Relaxed structures from a DFT study of Al on Si's site in a stack of amorphous SiO2 between TaN(001) electrodes with 4.0 more O per nm²

They can include metastable forms and reference structures, such as a clean host or a free molecule. Learned potentials proposed many of the starting structures, and made any amorphous part.

A periodic cell (N65O104Si47Ta65), relaxed in r2SCAN:
281
Lattice="11.2093 0 0 0 11.2093 0 0.1542 0.5646 28.8184" pbc="T T T"
Ta 10.749 2.878 0.046
Ta 3.783 3.67 0.007
N 6.865 11.089 0.004
N 11.192 0.693 0.121
N 8.598 2.308 0.088
N 1.692 3.182 0.08
N 5.986 4.132 0.102
N 3.338 5.9 0.119
N 7.679 6.767 0.131
Ta 9.878 7.232 0.058
N 0.85 7.549 0.061
Ta 2.213 0.982 0.22
N 10.258 5.013 0.153
Ta 7.173 8.901 0.165
Ta 9.072 0.141 0.269
N 8.166 4.647 1.647
N 6.405 1.96 2.135
N 4.021 3.857 2.139
N 1.106 5.247 2.093
Ta 5.173 8.538 2.067
Ta 2.597 10.188 2.068
Ta 4.151 1.646 2.174
N 10.808 2.816 2.215
N 5.497 6.313 2.163
N 9.894 7.215 2.231
N 3.021 8.04 2.213
Ta 9.53 9.438 2.173
Ta 6.769 10.875 2.21
N 8.823 0.399 2.336
Ta 11.036 0.565 2.305
Ta 8.552 2.589 2.318
Ta 1.872 3.21 2.258
Ta 6.183 4.184 2.323
Ta 10.167 4.968 2.329
Ta 3.218 5.885 2.261
Ta 0.937 7.441 2.293
N 7.414 8.769 2.311
N 0.509 9.66 2.279
N 4.659 10.708 2.325
N 1.974 1.052 2.376
Ta 7.734 6.603 2.35
Ta 6.477 2.155 4.312
Ta 10.595 2.899 4.314
Ta 3.776 3.599 4.298
Ta 1.302 5.524 4.293
Ta 5.698 6.292 4.326
N 5.022 8.356 4.274
N 2.543 10.152 4.346
N 0.057 0.854 4.449
N 4.424 1.475 4.35
Ta 8.163 4.578 4.441
Ta 9.817 6.983 4.359
N 0.683 7.682 4.448
N 9.384 9.181 4.394
N 6.903 11.151 4.383
Ta 9.125 0.168 4.5
N 1.567 3.339 4.484
N 3.529 5.791 4.454
Ta 7.165 8.928 4.526
Ta 0.307 9.851 4.54
Ta 2.227 1.202 4.612
N 8.573 2.35 4.569
N 5.929 4.196 4.596
N 7.738 6.769 4.639
Ta 2.892 7.917 4.591
Ta 4.746 10.504 4.551
N 10.368 4.963 4.702
N 6.313 1.9 6.524
Ta 5.266 8.58 6.528
N 8.873 0.401 6.61
Ta 11.056 0.541 6.612
Ta 4.111 1.579 6.552
N 3.855 3.793 6.575
N 8.168 4.568 6.616
Ta 3.293 5.99 6.636
Ta 1.005 7.484 6.608
Ta 9.484 9.437 6.625
Ta 2.526 10.281 6.577
Ta 6.809 10.907 6.577
Ta 1.829 3.175 6.657
N 1.257 5.325 6.706
N 5.564 6.342 6.708
N 9.976 7.169 6.657
N 3.113 8.184 6.716
N 7.449 8.739 6.693
N 1.942 1.083 6.824
Ta 8.445 2.505 6.819
N 10.747 2.784 6.779
Ta 5.953 4.134 6.836
N 0.455 9.608 6.758
N 4.652 10.694 6.758
Ta 7.818 6.618 6.892
Ta 10.383 4.951 6.962
N 4.246 1.585 8.701
Ta 6.507 2.179 8.692
N 5.159 8.494 8.702
N 6.8 11.133 8.746
N 11.158 0.646 8.801
Ta 8.296 4.587 8.842
N 3.402 5.88 8.789
Ta 9.84 7.088 8.828
N 0.868 7.511 8.793
Ta 2.934 8.016 8.835
N 9.474 9.218 8.804
N 2.547 10.203 8.775
Ta 8.991 11.338 8.798
N 1.788 3.257 8.859
Ta 4.044 3.797 8.893
Ta 7.274 8.944 8.885
Ta 0.404 9.771 8.933
Ta 4.771 10.591 8.93
Ta 2.126 1.115 9.029
N 8.688 2.387 8.953
Ta 10.78 2.9 9.043
Ta 5.634 6.287 8.99
N 6.196 4.264 9.095
Ta 1.173 5.319 9.101
N 7.715 6.775 9.101
N 10.298 5.015 9.306
O 3.181 8.281 10.709
O 8.745 11.268 10.673
O 4.21 3.629 10.83
O 7.059 8.986 10.772
O 0.27 9.444 10.826
O 4.577 10.806 10.839
O 2.424 1.009 10.901
O 5.22 6.621 10.863
O 11.085 2.344 10.968
O 1.494 5.378 11.043
O 9.574 7.58 11.344
O 6.757 3.026 11.697
O 9.165 3.693 11.658
Si 4.209 7.559 11.731
Si 3.633 0.467 11.859
Si 5.145 3.1 12.019
O 7.624 5.6 12.025
Si 10.563 8.815 11.984
Si 10.133 2.514 12.245
Si 6.647 9.091 12.328
Si 8.623 11.095 12.253
O 4.559 1.656 12.46
Si 7.822 4.038 12.484
Si 2.067 5.548 12.549
Si 8.529 6.862 12.482
O 5.103 8.649 12.57
O 3.209 6.708 12.671
O 9.657 9.931 12.685
O 9.146 1.306 12.781
O 7.144 10.594 12.769
O 7.569 7.992 13.093
O 2.976 10.876 13.114
O 5.325 4.147 13.247
O 0.192 8.153 13.188
O 2.81 4.291 13.259
O 0.892 5.755 13.634
O 9.535 6.337 13.616
O 10.66 2.998 13.72
O 8.219 3.849 14.06
Si 11.014 6.826 14.059
Si 4.088 4.499 14.225
O 0.757 0.359 14.623
Si 2.328 10.99 14.589
Si 9.521 3.205 14.878
O 4.514 5.869 14.985
O 3.968 3.369 15.366
O 1.825 9.642 15.421
O 3.344 0.599 15.55
O 10.255 9.456 15.621
O 8.951 1.884 15.669
O 10.912 7.007 15.654
Si 0.357 10.39 15.726
O 6.476 2.591 15.817
O 10.203 4.045 16.097
Si 5.123 3.156 16.477
Si 10.026 8.087 16.484
Si 7.628 1.752 16.583
Si 4.812 5.988 16.584
O 8.439 7.782 16.557
O 7.165 11.416 16.72
O 5.885 7.145 16.883
Si 3.716 0.7 17.129
O 5.425 4.59 17.157
O 3.364 6.203 17.244
O 0.212 10.96 17.213
O 4.561 2.043 17.481
Si 10.961 3.793 17.527
O 1.065 4.759 17.549
O 4.683 10.662 17.5
Si 7.189 7.779 17.596
O 0.158 2.238 17.728
Si 6.255 10.732 17.889
O 10.627 8.134 17.975
O 2.421 0.825 18.05
O 7.758 2.359 18.108
O 6.816 9.255 18.105
Si 0.821 0.843 18.232
Si 2.247 5.631 18.244
O 9.951 4.204 18.736
O 1.661 6.975 18.911
O 7.633 6.964 18.912
O 6.401 0.438 19.219
O 3.006 4.636 19.293
Si 0.221 7.602 19.277
Si 7.306 1.751 19.552
O 0.554 11.43 19.696
O 10.637 6.381 19.953
O 1.263 2.689 20.095
Si 9.878 4.983 20.148
O 8.665 1.286 20.335
Si 2.71 3.456 20.34
O 0.419 8.838 20.267
O 3.91 2.373 20.386
O 6.395 2.738 20.506
Si 7.872 6.85 20.503
O 8.367 5.314 20.669
Si 0.488 10.327 20.865
O 7.809 10.155 21.076
O 10.577 4.136 21.332
O 6.643 7.617 21.336
O 8.967 7.846 21.264
Si 5.145 2.158 21.434
Si 0.693 3.269 21.544
Si 8.852 11.342 21.464
O 10.329 10.723 21.648
O 2.126 4.065 21.775
Si 7.739 8.754 21.874
O 1.767 10.316 21.879
O 5.945 0.893 22.106
O 0.387 2.164 22.679
O 4.295 2.57 22.796
O 8.441 0.74 22.913
Si 6.939 1.03 23.406
O 7.703 9.193 23.419
Si 2.318 10.186 23.404
O 3.546 11.263 23.594
O 2.839 8.726 23.905
Si 3.696 1.638 24.012
O 6.95 2.497 24.103
Si 0.691 2.258 24.276
O 1.037 10.441 24.339
O 6.378 11.23 24.511
O 2.223 1.909 24.564
O 0.685 3.82 24.665
O 8.54 7.501 24.931
Si 8.386 9.101 24.888
O 3.9 6.567 25.025
O 9.705 10.023 24.974
O 10.912 1.261 25.102
O 5.714 4.565 25.069
O 5.114 8.952 25.072
O 10.423 5.719 25.203
Si 3.697 8.178 25.176
O 4.638 2.059 25.256
Si 5.98 2.98 25.317
Si 11.063 10.846 25.333
Si 5.915 10.212 25.661
Si 0.237 4.705 25.919
Si 4.792 5.57 25.949
Si 9.314 6.575 25.967
O 7.385 9.574 26.139
O 8.372 5.505 26.732
O 3.075 8.483 26.668
O 6.631 2.707 26.788
O 1.246 5.62 26.829
O 5.112 10.972 26.809
O 3.968 4.551 26.916
O 5.657 6.573 26.903
O 0.27 10.513 26.853
O 10.816 3.618 26.961
O 10.014 7.616 26.984
Ta 8.218 4.867 28.517
Ta 3.151 8.664 28.587
N 5.278 8.911 28.614
N 2.641 10.695 28.62
N 4.448 2.057 28.747
Ta 6.518 2.528 28.705
Ta 1.381 5.924 28.731
Ta 5.788 6.892 28.786
N 9.476 9.845 28.765
Ta 0.436 10.271 28.77
Ta 4.866 11.039 28.761

A periodic cell (AlN65O104Si46Ta65), relaxed in HSE06:
281
Lattice="11.2093 0 0 0 11.2093 0 0.1542 0.5646 28.8184" pbc="T T T"
N 4.264 1.487 0.035
Ta 5.622 6.311 0.001
N 8.615 2.289 0.13
Ta 10.776 2.91 0.082
N 1.691 3.135 0.1
Ta 3.752 3.643 0.054
N 5.951 4.112 0.14
N 7.68 6.732 0.147
Ta 9.866 7.107 0.108
N 0.829 7.54 0.118
N 9.38 9.18 0.073
N 6.884 11.046 0.053
N 11.174 0.673 0.175
N 10.253 4.978 0.178
N 3.341 5.89 0.155
Ta 7.116 8.846 0.171
Ta 9.074 0.071 0.326
Ta 2.144 0.89 0.256
N 8.173 4.615 1.663
Ta 5.151 8.501 2.05
N 1.092 5.246 2.112
Ta 2.606 10.215 2.106
Ta 4.128 1.625 2.236
N 6.401 1.952 2.16
N 4.024 3.823 2.169
N 5.501 6.291 2.201
N 3 8.027 2.233
Ta 9.489 9.447 2.231
N 0.471 9.613 2.191
Ta 11.063 0.532 2.346
Ta 8.548 2.563 2.349
N 10.799 2.802 2.261
Ta 1.855 3.222 2.275
Ta 6.196 4.172 2.343
Ta 3.219 5.856 2.297
N 9.901 7.197 2.273
Ta 0.946 7.409 2.306
N 7.377 8.754 2.31
N 4.691 10.693 2.307
Ta 6.809 10.884 2.262
N 8.876 0.402 2.426
N 1.979 1.074 2.407
Ta 10.149 4.951 2.366
Ta 7.744 6.582 2.368
Ta 6.497 2.147 4.326
Ta 3.792 3.582 4.312
Ta 1.317 5.499 4.31
N 5.03 8.354 4.26
N 4.448 1.461 4.376
Ta 10.592 2.877 4.351
Ta 5.678 6.305 4.362
Ta 9.797 6.96 4.384
N 0.686 7.652 4.444
N 9.379 9.165 4.415
Ta 0.298 9.84 4.449
N 2.546 10.134 4.352
N 6.921 11.153 4.413
N 0.059 0.84 4.473
N 1.577 3.315 4.506
Ta 8.162 4.567 4.483
N 3.526 5.778 4.471
Ta 7.165 8.923 4.529
Ta 4.766 10.484 4.502
Ta 9.127 0.169 4.616
Ta 2.238 1.189 4.613
N 8.583 2.34 4.603
N 5.922 4.193 4.59
N 7.713 6.764 4.636
Ta 2.898 7.914 4.602
N 10.375 4.945 4.693
Ta 4.115 1.547 6.545
N 6.302 1.892 6.529
Ta 5.261 8.558 6.517
Ta 11.007 0.585 6.618
N 3.834 3.782 6.571
N 8.126 4.575 6.649
Ta 3.288 6.005 6.634
Ta 1 7.491 6.593
Ta 9.471 9.44 6.603
Ta 2.501 10.334 6.555
Ta 6.79 10.903 6.56
N 8.838 0.382 6.707
Ta 1.833 3.189 6.679
N 1.249 5.338 6.721
N 5.549 6.326 6.713
N 9.96 7.168 6.658
N 3.089 8.207 6.705
N 7.434 8.766 6.712
N 0.436 9.65 6.719
N 4.643 10.663 6.734
N 1.93 1.117 6.81
Ta 8.412 2.504 6.834
N 10.735 2.797 6.79
Ta 5.908 4.107 6.82
Ta 7.799 6.634 6.881
Ta 10.357 4.954 6.96
N 4.229 1.557 8.684
Ta 6.506 2.197 8.69
N 5.145 8.503 8.689
N 6.785 11.107 8.721
N 11.153 0.657 8.806
N 3.397 5.884 8.78
Ta 9.82 7.115 8.816
N 0.856 7.53 8.769
Ta 2.929 8.014 8.804
N 9.465 9.244 8.784
N 2.549 10.206 8.75
Ta 9.026 11.343 8.82
N 8.691 2.408 8.938
N 1.761 3.266 8.859
Ta 3.978 3.787 8.854
Ta 8.337 4.588 8.855
Ta 7.243 8.925 8.902
Ta 0.41 9.772 8.942
Ta 2.101 1.069 9.03
Ta 10.78 2.931 9.042
N 6.181 4.282 9.026
Ta 5.659 6.3 8.976
Ta 4.763 10.6 8.958
Ta 1.186 5.339 9.131
N 7.721 6.768 9.097
N 10.331 5.052 9.287
O 3.197 8.294 10.667
O 8.693 11.28 10.665
O 4.185 3.636 10.774
O 5.217 6.638 10.823
O 7.048 8.993 10.765
O 0.267 9.448 10.8
O 4.546 10.822 10.828
O 2.404 0.995 10.882
O 11.063 2.376 10.937
O 1.526 5.392 11.031
O 9.577 7.596 11.302
O 6.719 3.043 11.602
O 9.108 3.679 11.562
Si 4.213 7.576 11.705
Si 3.602 0.478 11.882
Si 5.119 3.123 11.972
O 7.636 5.617 11.953
Si 10.565 8.814 11.973
Si 10.097 2.544 12.211
Si 6.658 9.087 12.337
Si 8.618 11.104 12.255
O 4.539 1.684 12.412
Si 7.78 4.048 12.418
Si 8.546 6.857 12.453
O 5.113 8.654 12.542
Si 2.092 5.562 12.558
O 3.214 6.737 12.638
O 9.657 9.938 12.64
O 9.143 1.319 12.747
O 7.147 10.588 12.766
O 7.585 7.983 13.067
O 0.203 8.142 13.143
O 2.964 10.895 13.124
O 5.347 4.185 13.172
O 2.858 4.318 13.247
O 10.632 3.066 13.645
O 0.906 5.766 13.609
O 9.563 6.332 13.56
O 8.191 3.862 13.97
Si 11.027 6.834 14.052
Si 4.145 4.513 14.215
O 0.762 0.387 14.61
Si 2.32 11.028 14.632
Si 9.514 3.294 14.831
O 4.55 5.885 14.962
O 4.061 3.367 15.321
O 3.38 0.636 15.529
O 1.821 9.704 15.473
O 10.932 7.031 15.624
O 10.295 9.461 15.601
O 8.995 1.991 15.654
Si 0.345 10.478 15.8
O 6.568 2.702 15.88
O 10.179 4.244 15.947
Si 5.164 3.182 16.494
Si 10.082 8.12 16.49
Si 7.708 1.821 16.614
Si 4.833 6.039 16.571
O 8.501 7.775 16.56
O 7.247 11.486 16.693
O 5.941 7.169 16.827
Si 3.736 0.699 17.133
O 5.388 4.634 17.167
O 3.395 6.321 17.215
O 0.109 11.069 17.22
Si 10.964 3.973 17.381
O 1.034 5.002 17.417
O 4.773 10.679 17.401
O 4.619 2.045 17.454
O 0.193 2.484 17.587
Si 7.231 7.805 17.565
Si 6.318 10.769 17.826
O 10.686 8.113 17.977
O 6.889 9.294 18.032
O 2.511 0.764 18.087
O 7.848 2.366 18.157
Si 2.252 5.731 18.181
Al 0.814 1.01 18.326
O 9.903 4.424 18.548
O 7.604 7.005 18.911
O 1.725 7.033 18.963
O 6.453 0.434 19.189
O 2.974 4.636 19.16
Si 0.262 7.62 19.307
Si 7.364 1.721 19.569
O 0.485 11.442 19.851
O 1.319 2.618 19.988
Si 9.877 5.021 20.034
O 10.698 6.393 20.003
Si 2.72 3.469 20.223
O 3.967 2.457 20.349
O 0.402 8.818 20.336
O 8.689 1.234 20.387
O 6.449 2.704 20.531
Si 7.856 6.85 20.488
O 8.379 5.327 20.618
Si 0.45 10.314 20.922
O 10.542 4.028 21.123
O 7.764 10.142 21.139
O 8.941 7.837 21.267
Si 5.158 2.163 21.41
Si 0.679 3.225 21.392
O 6.628 7.585 21.357
Si 8.856 11.293 21.514
O 2.077 4.074 21.635
O 10.289 10.62 21.785
Si 7.716 8.724 21.89
O 1.733 10.259 21.962
O 5.916 0.886 22.12
O 0.37 2.205 22.608
O 4.274 2.538 22.773
O 8.416 0.717 22.952
Si 6.913 1.005 23.407
Si 2.327 10.133 23.438
O 7.685 9.128 23.454
O 3.555 11.209 23.633
O 2.861 8.674 23.938
Si 3.683 1.599 23.972
O 6.927 2.456 24.145
Si 0.681 2.255 24.188
O 2.199 1.877 24.483
O 1.093 10.36 24.454
O 6.347 11.196 24.512
O 0.679 3.785 24.688
Si 8.377 9.077 24.904
O 10.905 1.236 25.006
O 8.541 7.483 25.006
O 9.703 9.99 24.999
O 5.703 4.523 25.123
O 3.903 6.527 25.076
O 4.59 2.034 25.246
O 10.417 5.678 25.241
Si 3.7 8.134 25.206
O 5.108 8.92 25.161
Si 5.938 2.93 25.332
Si 11.048 10.843 25.286
Si 5.915 10.202 25.68
Si 0.231 4.656 25.938
Si 4.788 5.529 25.995
Si 9.318 6.537 26.007
O 7.388 9.574 26.162
O 3.055 8.427 26.704
O 6.564 2.651 26.826
O 8.376 5.466 26.772
O 5.139 10.976 26.845
O 1.237 5.574 26.857
O 0.21 10.567 26.863
O 10.821 3.582 27.004
O 3.958 4.527 26.974
O 5.652 6.529 26.952
O 10.034 7.553 27.043
Ta 8.155 4.833 28.542
Ta 3.167 8.606 28.595
N 5.252 8.888 28.592
Ta 6.569 2.528 28.723
Ta 1.383 5.88 28.738
Ta 0.454 10.303 28.704
N 2.657 10.621 28.678
Ta 4.918 11.023 28.784

A periodic cell (N65O104Si47Ta65), relaxed in HSE06:
281
Lattice="11.2093 0 0 0 11.2093 0 0.1542 0.5646 28.8184" pbc="T T T"
N 4.281 1.492 0.007
Ta 3.766 3.65 0.042
Ta 5.626 6.315 -0.002
N 9.381 9.201 0.042
N 8.624 2.296 0.119
Ta 10.78 2.915 0.086
N 1.7 3.146 0.092
N 5.96 4.121 0.122
N 3.355 5.9 0.14
N 7.685 6.744 0.136
Ta 9.869 7.127 0.097
N 0.843 7.55 0.105
N 6.887 11.057 0.051
N 11.193 0.675 0.161
Ta 2.17 0.914 0.247
N 10.253 4.992 0.166
Ta 7.141 8.864 0.177
Ta 9.085 0.084 0.315
N 8.17 4.626 1.647
Ta 5.161 8.517 2.048
N 1.098 5.238 2.114
Ta 2.619 10.21 2.086
Ta 4.142 1.637 2.22
N 6.414 1.961 2.158
N 4.029 3.839 2.155
N 5.505 6.305 2.19
N 3.014 8.036 2.224
Ta 9.509 9.45 2.215
N 0.491 9.629 2.201
Ta 11.061 0.539 2.335
Ta 8.562 2.578 2.338
N 10.814 2.807 2.253
Ta 1.874 3.21 2.263
Ta 6.195 4.184 2.333
Ta 10.155 4.954 2.349
Ta 3.22 5.872 2.279
N 9.908 7.204 2.259
Ta 0.956 7.414 2.291
N 7.393 8.761 2.302
N 4.695 10.701 2.32
Ta 6.806 10.884 2.258
N 8.87 0.406 2.407
N 1.986 1.063 2.396
Ta 7.749 6.591 2.354
Ta 6.499 2.153 4.324
Ta 10.605 2.875 4.339
Ta 3.792 3.595 4.297
Ta 1.32 5.507 4.292
Ta 5.689 6.288 4.34
N 5.043 8.356 4.262
N 2.549 10.146 4.341
N 4.443 1.473 4.369
Ta 9.798 6.967 4.368
N 0.692 7.654 4.431
N 9.389 9.174 4.407
N 6.918 11.154 4.408
N 0.064 0.835 4.461
N 1.585 3.324 4.493
Ta 8.164 4.571 4.465
N 3.53 5.788 4.461
Ta 7.176 8.93 4.509
Ta 0.309 9.839 4.457
Ta 4.757 10.495 4.523
Ta 9.129 0.173 4.587
Ta 2.238 1.195 4.606
N 8.59 2.345 4.585
N 5.929 4.19 4.585
N 7.716 6.764 4.624
Ta 2.907 7.923 4.592
N 10.381 4.948 4.676
Ta 4.107 1.572 6.543
N 6.303 1.892 6.517
Ta 5.266 8.58 6.517
Ta 11.01 0.571 6.609
N 3.845 3.791 6.57
N 8.161 4.569 6.631
Ta 3.292 6.006 6.629
N 9.966 7.168 6.643
Ta 1.006 7.499 6.581
Ta 9.482 9.444 6.603
Ta 2.514 10.31 6.558
Ta 6.783 10.898 6.561
N 8.833 0.382 6.678
Ta 1.839 3.174 6.664
N 1.264 5.337 6.696
N 5.555 6.335 6.695
N 3.103 8.201 6.698
N 7.448 8.757 6.681
N 0.446 9.641 6.708
N 4.638 10.687 6.738
N 1.927 1.094 6.788
Ta 8.421 2.499 6.811
N 10.742 2.795 6.78
Ta 5.938 4.117 6.815
Ta 10.389 4.956 6.94
Ta 7.798 6.629 6.872
N 4.239 1.581 8.682
Ta 6.504 2.179 8.663
N 5.143 8.492 8.692
N 2.538 10.204 8.748
N 6.798 11.115 8.712
N 11.163 0.668 8.797
N 1.773 3.264 8.848
Ta 8.292 4.613 8.818
N 3.402 5.882 8.772
Ta 9.839 7.102 8.787
N 0.858 7.536 8.758
Ta 2.93 8.014 8.797
N 9.455 9.229 8.785
Ta 9.041 11.34 8.793
N 8.682 2.417 8.924
Ta 4.029 3.805 8.866
Ta 7.243 8.922 8.871
Ta 0.38 9.776 8.918
Ta 4.764 10.587 8.916
Ta 2.124 1.102 8.982
Ta 10.773 2.934 9.027
Ta 5.644 6.304 8.962
N 6.19 4.273 9.051
Ta 1.164 5.327 9.067
N 7.726 6.779 9.09
N 10.29 5.04 9.271
O 8.707 11.296 10.65
O 3.178 8.281 10.669
O 4.228 3.642 10.798
O 5.222 6.635 10.825
O 7.045 8.997 10.752
O 0.244 9.456 10.798
O 4.56 10.826 10.809
O 2.412 1.019 10.858
O 11.05 2.376 10.947
O 1.492 5.393 11.003
O 9.556 7.612 11.358
O 6.758 3.075 11.732
O 9.162 3.744 11.668
Si 4.205 7.565 11.69
Si 3.619 0.499 11.824
Si 5.142 3.133 12.008
Si 10.54 8.85 11.973
O 7.616 5.639 12.066
Si 10.112 2.543 12.232
Si 8.595 11.129 12.23
Si 6.628 9.115 12.305
O 4.556 1.68 12.419
Si 7.827 4.079 12.508
Si 2.053 5.566 12.51
Si 8.516 6.907 12.502
O 5.088 8.659 12.532
O 3.215 6.703 12.628
O 9.641 9.978 12.657
O 7.119 10.62 12.739
O 9.112 1.343 12.751
O 7.548 8.038 13.093
O 2.965 10.919 13.087
O 5.276 4.183 13.234
O 0.178 8.21 13.178
O 2.762 4.31 13.256
O 0.866 5.804 13.569
O 9.521 6.406 13.641
O 10.655 2.994 13.709
Si 11.015 6.878 14.042
O 8.239 3.882 14.078
Si 4.042 4.514 14.216
O 0.757 0.378 14.617
Si 2.324 11.013 14.564
Si 9.536 3.216 14.881
O 4.446 5.878 14.994
O 3.956 3.369 15.344
O 1.825 9.661 15.389
O 3.337 0.609 15.533
O 10.946 7.042 15.638
O 10.259 9.479 15.619
O 8.951 1.908 15.674
Si 0.364 10.408 15.715
O 6.474 2.597 15.806
O 10.252 4.035 16.093
Si 5.114 3.157 16.449
Si 10.05 8.107 16.476
Si 7.623 1.763 16.576
Si 4.806 5.995 16.578
O 8.472 7.772 16.568
O 7.172 11.425 16.699
O 5.912 7.128 16.839
Si 3.723 0.697 17.106
O 5.412 4.589 17.128
O 0.232 10.971 17.204
O 3.393 6.234 17.298
O 4.559 2.043 17.453
Si 11.002 3.79 17.527
O 4.694 10.662 17.458
O 1.097 4.766 17.559
Si 7.197 7.772 17.573
O 0.21 2.242 17.738
Si 6.261 10.729 17.855
O 10.673 8.174 17.953
O 2.447 0.803 18.05
O 7.746 2.352 18.106
O 6.819 9.252 18.055
Si 0.85 0.836 18.232
Si 2.265 5.643 18.271
O 9.979 4.189 18.728
O 1.662 6.974 18.941
O 7.605 6.976 18.91
O 6.4 0.417 19.197
O 3.012 4.65 19.325
Si 0.223 7.617 19.267
Si 7.295 1.731 19.542
O 0.589 11.422 19.695
O 10.59 6.407 19.89
O 1.267 2.708 20.13
Si 9.876 4.995 20.12
O 8.645 1.264 20.33
O 0.409 8.837 20.276
O 3.908 2.384 20.403
Si 2.713 3.47 20.369
O 6.387 2.715 20.497
Si 7.859 6.84 20.493
O 8.358 5.304 20.633
Si 0.491 10.326 20.867
O 7.806 10.134 21.098
O 10.594 4.198 21.323
O 6.638 7.6 21.342
O 8.953 7.823 21.265
Si 5.146 2.151 21.439
Si 8.841 11.331 21.466
Si 0.69 3.312 21.559
O 10.328 10.736 21.631
O 2.131 4.087 21.798
Si 7.735 8.729 21.884
O 1.757 10.293 21.896
O 5.947 0.893 22.116
O 0.35 2.224 22.696
O 4.299 2.555 22.802
O 8.435 0.733 22.913
Si 6.937 1.018 23.418
O 7.716 9.153 23.431
Si 2.324 10.161 23.413
O 3.549 11.241 23.588
O 2.849 8.708 23.927
Si 3.697 1.614 24.003
O 6.947 2.471 24.14
Si 0.691 2.266 24.281
O 1.049 10.415 24.358
O 2.216 1.877 24.528
O 6.38 11.201 24.506
O 0.723 3.807 24.724
Si 8.396 9.078 24.898
O 8.567 7.484 24.962
O 9.711 10.008 24.98
O 10.916 1.249 25.087
O 5.703 4.534 25.107
O 3.914 6.549 25.05
O 5.111 8.946 25.104
O 10.432 5.689 25.236
Si 3.705 8.157 25.199
O 4.625 2.031 25.256
Si 5.965 2.949 25.346
Si 11.062 10.841 25.315
Si 5.926 10.202 25.675
Si 0.249 4.69 25.966
Si 4.791 5.548 25.986
Si 9.325 6.546 25.998
O 7.396 9.562 26.14
O 3.078 8.455 26.69
O 6.601 2.671 26.822
O 8.375 5.48 26.754
O 5.151 10.973 26.832
O 1.249 5.61 26.868
O 5.656 6.548 26.936
O 0.258 10.525 26.853
O 10.826 3.602 27.002
O 3.963 4.539 26.955
O 10.024 7.579 27.023
Ta 8.167 4.838 28.531
Ta 3.19 8.633 28.601
N 5.281 8.898 28.59
N 2.662 10.644 28.649
Ta 6.569 2.532 28.738
Ta 0.465 10.29 28.733
Ta 1.394 5.901 28.765
Ta 4.905 11.028 28.786
